Relaxed surfaces of Ir5Y6 (I4/mmm)

Miller indices refer to the conventional cell with roughly a = 3.4 Å, c = 39.1 Å. A slab's termination, or an adsorbate's site, needn't be the most stable one. Unless it was free, the lattice is the bulk crystal's, which may come from another functional.

A (001) slab (Ir5Y6), relaxed in r2SCAN:
11
Lattice="3.3905 0 0 0 3.3905 0 0 0 32.5373" pbc="T T F"
Y 0 0 7.68
Ir 1.695 1.695 9.218
Y 0 0 11.089
Ir 1.695 1.695 12.787
Y 0 0 14.542
Ir 1.695 1.695 16.269
Y 0 0 17.996
Ir 1.695 1.695 19.751
Y 0 0 21.448
Ir 1.695 1.695 23.319
Y 0 0 24.857
